Relaxed structures from a DFT study of these cases, among others:
- the reaction AlBr* + F* + HBr(g) → AlBr2* + HF(g) at a top Al atom (originally bonded to 5 F) on α-AlF3(01-12) at its fivefold site
- the reaction AlBr2* + F* → Al vacancy + AlFBr2(g) at a top Al atom (originally bonded to 5 F) on α-AlF3(01-12) at its fivefold site
- the reaction Al* + 3 F* → Al vacancy + AlF3(g) at a top Al atom (originally bonded to 5 F) on α-AlF3(01-12) at its fivefold site
- the reaction Al* + 3 F* + 2 HBr(g) → Al vacancy + AlFBr2(g) + 2 HF(g) at a top Al atom (originally bonded to 5 F) on α-AlF3(01-12) at its fivefold site
- the vacancy left by removing a top Al atom (originally bonded to 5 F) and 3 F on α-AlF3(01-12) at its fivefold site
- the etch reaction AlF3(s) + 2 HBr(g) → AlFBr2(g) + 2 HF(g) of bulk AlF3 (R-3c)
- gaseous AlFBr2
- the reaction AlBr* + F* + SiBr4(g) → AlBr2* + SiFBr3(g) at a top Al atom (originally bonded to 5 F) on α-AlF3(01-12) at its fivefold site

They can include metastable forms and reference structures, such as a clean host or a free molecule. Learned potentials proposed many of the starting structures, and made any amorphous part.

A slab (Al48Br2F142), relaxed in r2SCAN+rVV10 with the first 56 atoms held:
192
Lattice="13.872 0 0 0.5614 13.8607 0 0 0 30" pbc="T T F"
F 6.68 0.451 6
F 13.616 0.451 6.001
F 3.353 3.916 6
F 10.285 3.914 6.001
F 6.958 7.379 6.001
F 13.898 7.383 6
F 3.633 10.847 6
F 10.57 10.849 6
F 1.965 0.369 7.363
F 8.901 0.369 7.363
F 3.991 1.794 7.396
F 10.927 1.794 7.397
F 5.574 3.834 7.363
F 12.509 3.834 7.362
F 0.663 5.26 7.395
F 7.6 5.259 7.396
F 2.246 7.3 7.363
F 9.181 7.299 7.362
F 4.272 8.725 7.396
F 11.207 8.725 7.395
F 5.854 10.765 7.363
F 12.791 10.765 7.363
F 0.944 12.19 7.396
F 7.88 12.19 7.396
Al 0.153 0.141 7.579
Al 7.089 0.141 7.579
Al 3.762 3.606 7.579
Al 10.697 3.606 7.58
Al 0.434 7.072 7.579
Al 7.37 7.071 7.579
Al 4.042 10.536 7.579
Al 10.978 10.537 7.579
Al 3.605 0.18 7.966
Al 10.541 0.18 7.967
Al 0.277 3.646 7.966
Al 7.214 3.645 7.967
Al 3.886 7.111 7.966
Al 10.822 7.111 7.965
Al 0.559 10.576 7.966
Al 7.494 10.576 7.966
F 6.93 1.913 8.076
F 13.866 1.913 8.076
F 2.002 3.298 8.083
F 8.938 3.297 8.086
F 3.603 5.378 8.076
F 10.539 5.378 8.075
F 5.611 6.763 8.085
F 12.546 6.763 8.082
F 7.211 8.843 8.075
F 14.147 8.843 8.077
F 2.283 10.227 8.084
F 9.219 10.228 8.083
F 3.883 12.308 8.076
F 10.819 12.308 8.077
F 5.891 13.693 8.084
F 12.827 13.693 8.084
F 4.136 3.339 9.421
F 0.804 6.803 9.428
F 7.748 6.805 9.42
F 4.417 10.268 9.421
F 11.342 10.279 9.432
F 1.096 13.735 9.424
F 8.028 13.737 9.42
F 11.055 3.358 9.466
F 3.297 0.609 9.615
F 10.226 0.608 9.609
F 6.921 4.085 9.613
F 13.849 4.061 9.623
F 3.575 7.539 9.614
F 10.516 7.486 9.618
F 7.182 11.014 9.609
F 14.129 10.998 9.618
F 11.495 12.401 10.839
F 5.464 0.614 10.883
F 12.398 0.59 10.89
F 0.686 2.011 10.895
F 7.607 2.026 10.869
F 2.132 4.064 10.893
F 4.28 5.483 10.871
F 11.218 5.461 10.938
F 5.742 7.545 10.876
F 12.67 7.52 10.931
F 0.953 8.939 10.885
F 7.882 8.955 10.859
F 2.409 10.99 10.886
F 9.342 11.021 10.915
F 4.56 12.415 10.874
F 9.078 4.076 10.974
Al 0.281 0.271 11.139
Al 7.214 0.285 11.134
Al 3.881 3.743 11.137
Al 0.559 7.202 11.146
Al 7.491 7.218 11.133
Al 4.159 10.673 11.135
Al 10.828 3.73 11.233
Al 11.093 10.675 11.181
Al 3.752 0.282 11.348
Al 10.678 0.254 11.326
Al 7.347 3.759 11.341
Al 4.033 7.211 11.345
Al 7.627 10.686 11.336
Al 0.421 3.739 11.368
Al 10.949 7.191 11.361
Al 0.694 10.668 11.36
F 10.65 8.96 11.527
F 3.493 2.044 11.619
F 10.421 2.013 11.613
F 5.593 3.421 11.59
F 12.557 3.391 11.627
F 7.081 5.525 11.608
F 14.047 5.505 11.628
F 2.282 6.878 11.609
F 9.194 6.878 11.614
F 3.773 8.972 11.618
F 12.82 10.341 11.601
F 5.873 10.353 11.595
F 14.326 12.434 11.622
F 7.364 12.452 11.61
F 2.562 13.809 11.613
F 9.485 13.809 11.599
F 13.856 0.736 12.876
F 6.953 0.766 12.88
F 3.59 4.215 12.878
F 7.223 7.699 12.879
F 14.161 7.672 12.887
F 3.862 11.146 12.87
F 10.86 11.184 12.926
F 10.624 4.165 13.02
F 7.981 10.385 13.045
F 11.594 13.704 13.03
F 4.173 0.01 13.062
F 0.809 3.491 13.103
F 7.673 3.486 13.054
F 11.277 6.832 13.1
F 4.462 6.927 13.055
F 1.085 10.394 13.086
F 11.608 9.078 13.724
F 11.247 1.964 14.034
F 8.146 12.55 14.329
F 2.164 0.639 14.371
F 4.302 2.155 14.405
F 5.737 4.138 14.444
F 7.952 5.656 14.383
F 2.458 7.537 14.363
F 4.594 9.077 14.375
F 6.018 11.06 14.417
F 1.294 12.518 14.396
Al 0.434 0.387 14.506
Al 7.319 0.415 14.532
Al 3.998 3.889 14.525
F 12.675 3.987 14.522
F 0.891 5.623 14.513
Al 0.726 7.37 14.528
Al 7.633 7.38 14.526
F 9.391 7.746 14.523
Al 4.29 10.816 14.511
F 12.993 10.953 14.55
F 9.091 0.569 14.609
Al 11.259 10.637 14.612
Al 10.963 3.592 14.709
Al 10.899 0.321 14.807
Al 11.213 7.673 14.77
Al 3.91 0.402 14.9
F 9.233 3.412 14.926
Al 7.5 3.876 14.871
Al 4.214 7.331 14.887
Al 7.776 10.818 14.866
Al 0.568 3.827 14.968
F 9.542 10.496 14.962
Al 0.895 10.792 14.951
F 13.229 13.855 15.031
F 5.699 0.077 15.108
F 7.158 2.061 15.117
F 2.377 3.555 15.099
F 3.87 5.537 15.132
F 6.006 7.011 15.09
F 12.928 7.211 15.067
F 7.433 9.019 15.141
F 2.69 10.47 15.104
F 4.148 12.465 15.119
F 0.293 2.003 15.161
F 0.667 8.991 15.196
F 11.143 12.422 15.225
F 11.284 9.105 15.918
Br 10.736 5.654 16.157
F 3.599 0.833 16.474
F 7.296 4.31 16.462
F 3.904 7.778 16.459
F 0.677 11.265 16.531
F 7.553 11.272 16.453
F 0.337 4.203 16.568
Br 10.951 1.754 16.801
